Relaxed structures: amorphous Si52B25Zr23 oxide

A learned potential made each cell by melting and quenching, and DFT then relaxed it at 0 K.

A cell of the glass, with its volume free (B8O64Si18Zr8), relaxed in r2SCAN+rVV10:
98
Lattice="10.9777 0 0 0 10.9777 0 0 0 10.9777" pbc="T T T"
Zr 2.994 7.68 0.066
O 7.118 3.273 0.321
O 10.691 5.244 0.513
O 6.505 10.89 0.455
O 1.851 10.925 0.559
Si 0.484 3.876 0.896
O 7.265 6.979 0.947
O 4.501 9.376 0.926
Zr 8.576 10.725 1.036
Zr 5.488 2.889 1.167
O 4.333 1.189 1.368
Si 5.16 10.797 1.363
O 1.959 4.215 1.532
O 10.444 10.042 1.521
Si 1.045 10.138 1.708
O 1.779 8.628 1.756
O 10.715 2.883 1.888
B 7.795 7.713 1.933
O 8.475 1.52 1.951
O 4.592 4.566 2.044
O 7.07 8.996 2.042
O 2.955 6.61 2.169
Si 3.062 4.995 2.382
O 8.873 7.59 2.712
Si 9.566 2.261 2.855
O 5.722 10.852 2.997
Si 2.341 7.849 3.128
O 1.55 10.733 3.094
O 5.727 2.574 3.331
B 6.874 9.68 3.336
O 8.099 10.399 3.538
O 10.223 1.095 3.845
O 8.962 3.353 3.834
O 3.559 8.611 3.869
O 3.011 4.773 4.018
O 1.151 7.36 4.032
Si 5.342 1.167 4.092
O 1.514 2.985 4.078
B 8.817 4.7 4.082
O 7.489 5.118 4.092
Zr 5.618 4.73 4.193
O 9.858 5.511 4.28
Zr 10.098 7.539 4.275
O 6.264 8.909 4.31
O 5.036 6.583 4.44
Zr 1.776 1.078 4.462
O 3.77 1.125 4.486
Si 9.367 10.792 4.522
O 10.394 9.592 4.586
Si 4.89 8.157 4.744
B 2.216 3.911 4.75
O 6.23 0.935 5.4
O 8.734 0.377 5.901
O 5.238 3.997 5.958
O 9.17 7.698 6.005
O 2.229 3.962 6.127
O 1.019 1.298 6.284
O 4.647 8.563 6.313
Si 7.248 0.409 6.574
O 10.488 3.63 6.893
O 6.699 7.227 6.898
O 6.862 9.879 6.958
O 8.629 5.39 7.077
Si 8.277 6.963 7.093
Si 0.204 2.24 7.266
B 2.64 3.532 7.326
B 5.128 3.92 7.307
Si 5.938 8.61 7.343
O 7.186 1.351 7.873
O 3.857 3.583 7.851
Si 9.676 4.57 7.977
O 10.109 1.405 8.087
O 1.609 2.924 8.203
O 6.132 4.073 8.178
O 8.584 7.488 8.597
O 10.036 9.709 8.746
O 10.757 5.511 8.764
O 5.716 8.677 8.928
O 8.894 3.693 9.055
Si 10.36 0.253 9.188
O 1.02 0.366 9.227
Zr 7.16 2.792 9.271
O 3.632 0.474 9.569
Si 9.356 8.486 9.571
B 1.737 2.868 9.668
O 2.473 9.092 9.743
B 3.952 1.751 9.915
Si 2.267 10.651 9.991
O 5.196 2.235 10.094
O 2.928 2.641 10.211
Si 0.173 6.163 10.202
O 1.783 6.285 10.319
O 9.451 0.658 10.447
O 0.662 3.159 10.398
O 10.496 7.636 10.355
O 8.273 9.098 10.604
O 4.738 6.993 10.778
Zr 6.17 8.411 10.874

A cell of the glass, with its volume free (B10O67Si18Zr8), relaxed in r2SCAN+rVV10:
103
Lattice="11.2241 0 0 0 11.2241 0 0 0 11.2241" pbc="T T T"
B 3.647 4.224 0.004
O 11.115 6.845 0.128
B 1.134 7.432 0.13
Zr 10.449 3.335 0.315
O 2.355 1.252 0.548
O 6.526 9.938 0.645
Si 5.803 8.541 0.986
O 8.973 10.815 0.975
O 4.2 8.733 1.1
O 8.783 3.502 1.323
O 1.803 7.451 1.31
O 10.702 1.505 1.441
O 3.714 4.152 1.387
Si 7.489 4.423 1.44
O 0.348 4.39 1.54
O 6.215 3.543 1.922
Si 2.817 8.56 1.924
O 1.992 9.953 1.987
Zr 1.427 0.6 2.124
Si 9.55 0.559 2.111
O 6.338 7.951 2.39
O 7.69 5.646 2.5
Si 4.832 4.134 2.553
O 8.318 1.183 2.914
O 5.133 5.658 3.048
Si 0.789 4.361 3.086
O 1.382 2.83 3.232
Si 6.502 6.551 3.177
O 10.651 11.089 3.166
O 3.097 7.938 3.401
O 1.851 5.489 3.569
O 2.398 0.868 3.835
O 4.365 3.236 3.831
O 10.053 6.727 4.017
O 10.695 4.43 4.068
O 10.275 9.001 4.138
O 5.929 1.472 4.164
Si 7.53 1.531 4.28
B 1.885 2.054 4.292
Si 2.275 6.879 4.317
B 10.84 7.775 4.331
B 10.741 10.254 4.291
B 9.936 5.467 4.502
B 4.913 2.274 4.67
O 7.916 3.031 4.739
O 6.869 6.876 4.686
O 0.894 7.633 4.802
O 8.09 0.467 5.357
O 0.116 10.746 5.382
O 9.001 5.278 5.503
O 1.704 2.393 5.565
O 3.188 6.577 5.594
O 4.465 2.105 5.947
Si 8.431 3.814 6.048
Zr 7.129 6.446 6.571
O 5.412 8.172 6.663
O 4.471 10.398 6.726
O 9.597 3.057 6.814
O 5.18 5.77 6.804
Si 4.132 7.073 6.842
B 5.551 9.546 6.761
B 3.171 9.978 6.786
O 2.214 10.982 6.836
O 2.835 8.681 6.863
O 6.779 10.045 6.917
Si 0.532 10.706 6.947
Si 7.952 11.152 6.871
O 7.242 4.379 6.967
Zr 2.857 2 7.145
O 9.321 10.404 7.243
O 8.428 7.715 7.315
O 0.129 0.814 7.736
O 3.376 4.026 7.807
O 1.461 5.649 7.842
O 0.344 9.313 7.767
O 7.647 1.133 7.891
O 1.224 3.331 7.888
B 2.034 4.45 7.885
Zr 1.658 7.585 8.324
Zr 10.65 2.519 8.372
O 3.616 6.941 8.372
Zr 9.479 8.808 8.465
Zr 5.303 4.566 8.583
O 10.789 7.157 8.791
O 6.648 6.124 8.87
O 2.841 1.45 9.111
O 6.336 2.952 9.193
Si 7.526 1.875 9.347
O 9.044 2.425 9.704
O 8.432 9.721 9.91
O 10.354 4.714 9.972
Si 10.264 6.315 10.076
O 0.47 2.205 10.233
O 8.752 6.952 10.204
O 1.691 7.99 10.243
Si 2.113 2.082 10.401
O 4.544 4.828 10.42
Si 7.194 6.442 10.351
O 7.213 0.787 10.514
O 2.547 3.628 10.642
O 6.23 7.53 11.024
Si 7.779 10.605 11.091
O 7.249 5.083 11.207

A cell of the glass, with its volume free (B8O64Si18Zr8), relaxed in r2SCAN+rVV10:
98
Lattice="10.9176 0 0 0 10.9176 0 0 0 10.9176" pbc="T T T"
O 10.621 0.713 0.093
O 7.735 5.112 0.277
O 1.748 2.346 0.358
O 8.246 10.561 0.456
Si 9.811 10.306 0.568
O 6.146 1.363 0.71
O 10.239 3.346 0.667
O 4.706 9.533 0.737
Si 0.242 2.041 0.88
Zr 6.661 9.445 0.915
Si 1.193 6.428 0.961
O 2.096 7.735 1.011
O 1.885 5.164 1.746
O 10.646 6.604 1.715
Si 7.276 4.994 1.829
Zr 3.302 8.993 1.963
O 6.915 3.448 2.142
O 5.925 5.874 2.134
O 2.013 10.48 2.15
Si 6.026 2.117 2.164
O 10.242 10.044 2.168
O 0.303 1.552 2.46
O 4.546 2.428 2.723
O 8.433 5.551 2.798
O 7.023 8.984 2.795
Si 0.607 10.898 2.799
O 3.961 6.841 3.032
Si 9.92 6.095 3.077
O 6.734 1.026 3.203
Si 1.475 4.747 3.235
B 5.278 6.415 3.196
O 4.459 10.11 3.473
O 10.795 4.772 3.553
O 2.254 3.435 3.65
Si 3.55 2.543 4.026
O 2.471 8.331 3.97
B 7.839 1.195 4.064
B 2.98 7.021 4.118
O 9.923 7.36 4.098
O 1.895 6.026 4.191
O 0.571 10.346 4.339
O 8.417 0.011 4.39
O 5.83 6.624 4.43
Zr 6.232 9.909 4.434
O 2.997 1.134 4.501
O 8.091 2.423 4.554
Zr 9.618 9.267 4.623
Zr 2.907 10.127 4.973
O 4.331 3.37 5.21
O 4.728 8.908 5.549
O 3.52 6.694 5.558
O 7.573 8.506 5.553
Si 5.002 7.326 5.681
Si 8.402 3.012 6.035
O 6.318 0.123 6.136
O 8.111 4.623 6.073
O 9.964 2.869 6.317
Zr 1.425 6.308 6.316
B 0.341 2.558 6.522
O 10.006 9.36 6.503
O 0.73 1.271 6.567
B 4.583 3.227 6.552
O 10.431 5.843 6.57
B 7.3 7.648 6.559
O 1.274 3.588 6.705
O 1.411 8.252 6.658
O 6.026 7.193 6.923
O 2.885 10.686 6.877
O 4.843 2.002 7.106
O 7.491 2.249 7.126
Si 8.957 5.556 7.115
Si 6.245 1.197 7.314
O 4.627 4.307 7.39
O 8.226 7.026 7.39
Si 1.698 0.522 7.649
Si 0.257 8.987 7.559
B 1.199 4.262 7.941
O 1.942 5.423 7.947
O 0.789 10.286 8.341
O 8.72 4.918 8.598
O 10.653 7.901 8.617
O 2.062 1.637 8.729
O 6.232 0.695 8.902
O 0.32 3.848 8.873
Si 4.746 4.262 9.038
O 5.375 5.671 9.46
O 5.813 3.147 9.62
Zr 7.244 6.354 9.637
O 3.32 3.777 9.669
B 10.067 7.931 9.851
Si 2.746 2.29 10.024
Si 5.58 1.614 10.095
Zr 10.109 4.825 10.215
O 9.292 6.867 10.189
O 4.011 1.329 10.324
O 0.818 5.924 10.416
O 6.878 8.003 10.528
O 10.261 9.006 10.662

A cell of the glass, with its volume free (B8O64Si18Zr8), relaxed in r2SCAN+rVV10:
98
Lattice="11.0269 0 0 0 11.0269 0 0 0 11.0269" pbc="T T T"
O 4.158 0.013 0.329
O 3.481 2.554 0.538
O 5.725 5.397 0.62
B 2.64 3.615 0.803
O 3.076 4.894 0.786
O 4.272 7.468 0.939
O 1.318 3.361 1.081
Si 10.773 3.54 1.21
O 10.247 5.085 1.181
O 10.93 0.921 1.539
Si 0.898 8.779 1.567
O 1.968 9.956 1.671
Si 5.227 6.444 1.781
O 9.299 7.351 2.137
O 10.502 9.351 2.139
O 5.498 9.702 2.083
O 1.275 7.374 2.221
B 9.284 8.707 2.271
O 6.488 7.28 2.364
Zr 3.74 10.64 2.414
Si 9.635 5.843 2.467
O 8.133 9.359 2.572
O 10.402 3.035 2.773
Si 6.62 8.814 2.856
Si 10.794 1.415 3.019
O 4.49 5.754 3.043
O 8.521 4.991 3.244
O 2.897 4.035 3.525
B 3.306 5.337 3.545
O 3.851 1.296 3.599
O 10.857 5.755 3.63
Si 1.062 6.83 3.75
O 9.57 0.899 3.92
O 1.137 1.307 3.856
O 3.28 9.525 4.01
O 2.461 6.217 4.213
O 6.31 8.9 4.442
O 6.066 1.508 4.485
B 4.753 1.725 4.556
Zr 2.285 2.66 4.741
O 0.554 7.966 4.74
Zr 9.473 4.111 4.768
O 10.012 9.681 5.084
B 0.252 9.223 5.192
Si 9.376 0.125 5.328
O 8.17 2.824 5.413
O 0.481 3.672 5.431
Si 2.847 9.649 5.545
O 4.17 2.455 5.575
O 7.808 0.23 5.74
O 1.264 9.984 5.703
Si 7.063 1.698 5.781
Si 6.642 8.346 5.905
O 8.977 5.507 6.058
O 6.434 6.695 6.147
O 8.255 8.189 6.232
O 3.746 10.787 6.379
O 10.142 0.855 6.541
B 1.176 4.202 6.536
O 3.371 8.449 6.555
Si 8.018 6.618 6.659
O 2.361 3.531 6.771
O 5.89 9.232 7.018
O 6.227 2.167 7.097
O 0.684 5.307 7.141
Si 4.339 9.552 7.353
Zr 4.485 2.963 7.732
Si 9.72 0.922 8.11
O 8.036 6.479 8.297
O 9.602 2.514 8.398
O 8.316 0.178 8.511
Si 0.683 5.576 8.751
O 10.893 0.238 8.936
O 4.952 4.569 8.884
O 4.1 9.749 8.902
O 8.752 8.667 9.003
O 4.008 1.721 9.129
O 0.436 7.153 9.137
O 10.44 4.793 9.345
O 2.112 5.098 9.289
B 8.338 7.436 9.339
Si 9.462 3.538 9.631
O 5.283 7.18 9.594
Si 8.209 10.065 9.691
O 7.937 3.984 9.821
Zr 6.686 5.507 9.889
B 1.238 7.85 9.997
O 2.564 7.719 10.084
Zr 3.662 5.962 10.231
O 6.699 9.761 10.205
O 1.863 0.799 10.429
O 7.983 6.952 10.539
Zr 4.942 9.009 10.541
Si 3.376 1.245 10.571
O 0.587 8.718 10.943
O 9.173 10.487 10.896
Zr 0.119 10.955 10.866
O 10.016 2.813 10.996

A cell of the glass, with its volume free (B10O67Si18Zr8), relaxed in r2SCAN+rVV10:
103
Lattice="11.1588 0 0 0 11.1588 0 0 0 11.1588" pbc="T T T"
O 7.658 8.875 0.274
Si 7.644 1.276 0.773
B 10.983 8.66 0.816
O 6.099 0.93 0.908
B 8.565 9.726 0.888
Si 4.586 0.431 1.139
O 8.471 11.057 1.097
O 0.011 7.195 1.233
Zr 8.633 6.968 1.327
O 0.837 9.511 1.309
Si 5.406 6.113 1.395
O 9.641 8.987 1.365
O 9.611 4.867 1.546
O 0.54 0.709 1.617
O 1.388 3.416 1.587
O 8.06 2.519 1.747
O 3.865 1.733 1.805
O 6.975 6.042 1.763
O 4.879 7.588 1.83
O 4.521 4.897 2.011
O 4.557 10.229 1.999
B 1.117 10.638 1.978
Zr 0.401 5.445 2.071
Si 0.683 2.138 2.365
Si 9.066 3.57 2.437
Zr 3.352 3.463 2.579
Si 5.09 8.909 2.748
O 10.426 2.752 2.833
O 6.69 9.142 3.04
O 2.043 10.591 2.97
O 8.996 7.176 3.229
O 2.034 5.079 3.406
O 1.719 1.916 3.647
B 7.239 10.22 3.707
O 8.49 4.235 3.779
O 10.854 5.901 3.845
O 6.55 0.195 3.977
O 8.569 10.134 4.04
O 4.32 8.63 4.14
Si 2.409 0.442 4.184
B 9.807 6.74 4.199
O 4.397 3.269 4.352
O 3.918 0.699 4.526
Si 1.94 5.36 5.031
Zr 5.673 1.567 5.1
O 10.301 0.071 5.17
B 9.083 10.632 5.192
Si 8.398 3.784 5.342
O 7.403 2.566 5.369
B 4.385 4.153 5.425
O 3.479 5.149 5.531
O 1.578 6.851 5.489
O 9.608 7.101 5.514
O 1.693 10.964 5.48
Si 4.597 8.327 5.71
O 1.119 4.202 5.774
O 9.83 3.434 5.955
O 5.512 7.03 5.95
Si 0.351 0.235 6.249
O 7.962 5.159 6.193
O 5.335 9.625 6.329
O 8.349 10.483 6.346
O 5.333 3.953 6.365
O 3.2 8.239 6.526
O 0.564 1.776 6.629
Si 0.113 3.301 6.647
B 2.053 7.526 6.601
Si 8.892 6.434 6.78
O 5.6 0.983 6.957
Zr 5.942 5.632 7.316
O 0.061 10.484 7.537
Si 5.333 10.675 7.537
O 7.776 7.309 7.579
O 10.007 5.978 7.843
O 1.369 7.462 7.775
Si 8.251 10.764 7.916
O 0.104 3.74 8.2
O 8.653 1.123 8.269
O 6.713 10.3 8.407
O 4.015 10.642 8.421
O 4.358 5.861 8.468
O 7.07 5.052 8.907
O 9.006 9.718 8.916
Si 10.557 4.946 9
O 1.751 0.728 9.432
O 5.553 7.963 9.411
Zr 7.498 8.306 9.396
Zr 0.159 10.635 9.492
B 8.966 1.353 9.615
Si 2.976 10.851 9.631
B 8.132 5.294 9.674
Zr 1.348 7.498 9.713
O 9.208 4.423 9.76
Si 4.543 6.726 9.817
O 2.051 9.508 9.753
O 0.403 5.693 10.005
O 10.171 1.005 10.104
O 8.283 6.55 10.33
O 7.929 1.742 10.417
O 3.108 7.099 10.452
O 10.942 8.697 10.505
O 3.863 0.069 10.916
O 5.311 5.893 10.966

A cell of the glass, with its volume free (B8O64Si18Zr8), relaxed in r2SCAN+rVV10:
98
Lattice="11.1767 0 0 0 11.1767 0 0 0 11.1767" pbc="T T T"
O 5.605 6.891 0.069
O 5.68 9.404 0.055
O 0.986 5.401 0.176
B 7.575 4.825 0.409
O 7.029 0.455 0.452
O 8.312 5.985 0.481
Zr 10.585 9.667 0.635
O 4.454 0.313 0.764
O 4.447 4.907 0.754
O 10.299 0.688 0.991
O 10.313 7.62 0.973
O 2.379 1.649 1.24
B 0.573 4.962 1.413
O 6.83 4.406 1.476
O 11.037 3.82 1.557
Si 3.847 1.283 1.896
Si 5.288 4.135 1.894
O 4.827 2.575 2.02
O 0.604 9.341 2.044
Zr 7.928 0.585 2.228
O 8.618 2.423 2.226
O 8.879 9.828 2.261
O 0.83 5.754 2.483
Zr 10.543 2.241 2.588
Zr 0.137 7.531 2.922
O 3.482 0.595 3.309
O 4.922 4.831 3.284
O 6.626 0.118 3.645
O 9.444 7.584 3.596
Si 8.571 8.922 3.655
O 9.544 0.848 3.945
O 6.966 8.733 3.869
O 4.488 9.717 3.941
O 0.555 2.517 4.14
B 3.457 10.615 4.072
Si 6.022 9.963 4.404
O 2.932 3.513 4.542
Si 4.095 4.626 4.635
O 1.142 7.814 4.562
O 3.458 6.069 5.03
O 9.049 9.759 4.989
O 2.461 10.375 4.975
Si 1.617 2.902 5.283
Si 9.297 0.128 5.359
O 5.17 4.153 5.727
B 1.365 8.105 5.832
O 6.006 10.113 6.029
O 1.932 1.613 6.221
B 3.356 6.658 6.232
O 1.025 4.037 6.274
O 8.16 0.777 6.369
O 10.541 0.291 6.46
O 2.443 7.629 6.55
Zr 1.364 10.941 6.529
O 0.51 8.856 6.623
O 5.507 1.76 6.853
Si 5.214 3.326 7.079
O 10.664 5.835 7.143
O 4.121 6.294 7.306
Si 11.088 4.293 7.414
O 9.986 3.082 7.472
Zr 6.365 0.149 7.561
O 3.799 3.35 7.919
O 9.09 8.227 7.907
O 6.362 4.009 8.017
Zr 9.295 1.336 8.054
Zr 10.861 7.506 8.156
O 1.693 10.562 8.461
O 8.049 10.474 8.57
Si 3.658 6.618 8.818
O 7.554 1.913 8.882
O 0.53 4.214 8.911
Si 8.13 8.924 8.99
O 2.069 6.294 9.124
O 6.66 8.226 9.066
O 5.463 0.001 9.375
Si 6.711 3.218 9.386
O 4.088 8.071 9.418
Si 3.73 2.913 9.475
B 1.182 10.108 9.613
O 4.521 5.552 9.679
O 10.033 0.583 9.812
O 3.007 1.477 9.76
O 10.173 6.503 9.76
O 0.303 9.065 9.796
Si 1.526 4.925 9.932
O 5.263 2.814 10.06
Si 5.52 8.18 10.23
O 2.704 3.88 10.255
O 7.575 4.122 10.402
O 8.752 8.577 10.523
O 0.506 2.008 10.71
O 1.417 10.805 10.836
Si 1.923 1.226 10.917
B 10.617 1.164 10.871
B 4.86 5.776 10.989
Si 9.336 7.038 10.999
Si 5.677 11.014 10.975
